Relaxed structures: Pm-3m ScPt(110) on Fm-3m Cu(111)

4 cells of ScPt(110) on 11 of Cu(111), with [001] along [2-31]; the film is strained by +3.0% and −3.4% in the plane and +0.1% along its normal. The learned potential PET-MAD placed the film on the substrate, for up to three pairs of terminations. DFT then relaxed up to 6 Å on each side of the interface, with the rest of the substrate held and the rest of the film rigid, and the same atoms of each slab alone.

The interface (66 Cu, 20 Pt and 20 Sc atoms), relaxed in r2SCAN+rVV10:
106
Lattice="-1.262 6.5574 0 -8.8338 -2.1858 0 0 0 35.84" pbc="T T F"
Cu -7.571 -1.462 7.08
Cu -8.833 0.724 7.08
Cu -6.309 0.724 7.08
Cu -3.785 0.724 7.08
Cu -1.261 0.724 7.08
Cu -7.571 2.909 7.08
Cu -5.047 2.909 7.08
Cu -2.523 2.909 7.08
Cu -6.309 5.095 7.08
Cu -3.785 5.095 7.08
Cu -1.261 5.095 7.08
Cu -8.834 -0.734 9.108
Cu -6.31 -0.734 9.108
Cu -3.786 -0.734 9.108
Cu -7.572 1.452 9.108
Cu -5.048 1.452 9.108
Cu -2.524 1.452 9.108
Cu -8.834 3.638 9.108
Cu -6.31 3.638 9.108
Cu -3.786 3.638 9.108
Cu -1.262 3.638 9.108
Cu -2.524 5.824 9.108
Cu -8.829 -2.184 11.14
Cu -7.567 0.002 11.14
Cu -5.043 0.002 11.14
Cu -2.519 0.002 11.14
Cu -8.829 2.188 11.14
Cu -6.305 2.188 11.14
Cu -3.781 2.188 11.14
Cu -1.257 2.188 11.14
Cu -7.567 4.374 11.14
Cu -5.043 4.374 11.14
Cu -2.519 4.374 11.14
Cu -7.579 -1.463 13.214
Cu -8.83 0.729 13.208
Cu -6.303 0.727 13.207
Cu -1.251 0.725 13.204
Cu -3.785 0.751 13.174
Cu -7.596 2.904 13.193
Cu -5.05 2.914 13.184
Cu -2.5 2.915 13.177
Cu -6.313 5.099 13.176
Cu -3.778 5.113 13.168
Cu -1.262 5.1 13.221
Cu -6.305 -0.773 15.243
Cu -3.785 -0.689 15.16
Cu -2.513 1.461 15.238
Cu -6.364 3.605 15.189
Cu -3.735 3.646 15.155
Cu -8.839 -0.707 15.276
Cu -7.55 1.426 15.267
Cu -5.035 1.457 15.273
Cu -8.855 3.631 15.319
Cu -1.261 3.653 15.289
Cu -2.538 5.834 15.279
Cu -5.043 4.365 16.994
Cu -7.492 -0.053 17.324
Cu -5.059 -0.105 17.289
Cu -2.629 0.018 17.319
Cu -0.063 0.088 17.332
Cu -8.765 2.086 17.342
Cu -6.207 2.165 17.337
Cu -1.323 2.215 17.345
Cu -3.75 2.3 17.274
Cu -7.566 4.262 17.428
Cu -2.506 4.478 17.413
Sc -5.02 4.418 19.482
Sc -8.806 0.046 19.631
Sc -4.403 1.131 19.563
Sc -9.449 3.319 19.594
Pt -6.229 -0.933 19.672
Pt -1.754 0.094 19.71
Pt -7.041 2.188 19.733
Pt -2.57 3.183 19.671
Pt -4.078 -0.53 21.836
Pt -4.706 2.803 21.842
Pt -8.486 -1.602 21.895
Sc -6.59 0.605 21.911
Pt -9.135 1.691 21.905
Sc -2.197 1.663 21.909
Sc -7.224 3.89 21.857
Sc -2.825 4.94 21.851
Pt -6.289 -1.05 24.173
Sc -8.813 0.042 24.173
Pt -1.872 0.042 24.173
Sc -4.396 1.135 24.173
Pt -6.92 2.228 24.173
Sc -9.444 3.321 24.173
Pt -2.503 3.321 24.173
Sc -5.027 4.414 24.173
Pt -8.509 -1.601 26.49
Pt -4.092 -0.508 26.49
Sc -6.61 0.591 26.461
Pt -9.14 1.678 26.49
Sc -2.193 1.684 26.461
Pt -4.723 2.771 26.49
Sc -7.241 3.869 26.461
Sc -2.824 4.962 26.461
Pt -6.301 -1.05 28.541
Pt -1.885 0.043 28.541
Pt -6.933 2.228 28.541
Pt -2.516 3.321 28.541
Sc -8.822 0.045 28.824
Sc -4.405 1.138 28.824
Sc -9.453 3.323 28.824
Sc -5.036 4.416 28.824

The strained slab of Pm-3m ScPt(110) alone (20 Pt and 20 Sc atoms), relaxed in r2SCAN+rVV10:
40
Lattice="-1.262 6.5574 0 -8.8338 -2.1858 0 0 0 22.4" pbc="T T F"
Sc -8.792 0.054 6.568
Sc -4.376 1.146 6.573
Sc -9.424 3.332 6.573
Sc -5.006 4.426 6.569
Pt -6.269 -1.04 6.837
Pt -1.853 0.054 6.836
Pt -6.9 2.24 6.836
Pt -2.483 3.331 6.837
Pt -8.478 -1.575 8.92
Pt -4.059 -0.504 8.921
Sc -6.58 0.601 8.925
Pt -9.107 1.681 8.921
Sc -2.17 1.692 8.925
Pt -4.692 2.796 8.921
Sc -7.218 3.877 8.925
Sc -2.794 4.973 8.925
Pt -6.268 -1.04 11.204
Sc -8.792 0.053 11.204
Pt -1.851 0.053 11.204
Sc -4.375 1.146 11.204
Pt -6.899 2.239 11.204
Sc -9.423 3.332 11.204
Pt -2.482 3.332 11.204
Sc -5.006 4.425 11.204
Pt -8.488 -1.59 13.521
Pt -4.071 -0.497 13.521
Sc -6.589 0.601 13.492
Pt -9.119 1.688 13.521
Sc -2.172 1.694 13.492
Pt -4.702 2.781 13.521
Sc -7.22 3.88 13.492
Sc -2.803 4.973 13.492
Pt -6.28 -1.04 15.572
Pt -1.864 0.053 15.572
Pt -6.911 2.239 15.572
Pt -2.494 3.332 15.572
Sc -8.801 0.055 15.855
Sc -4.384 1.148 15.855
Sc -9.432 3.334 15.855
Sc -5.015 4.427 15.855
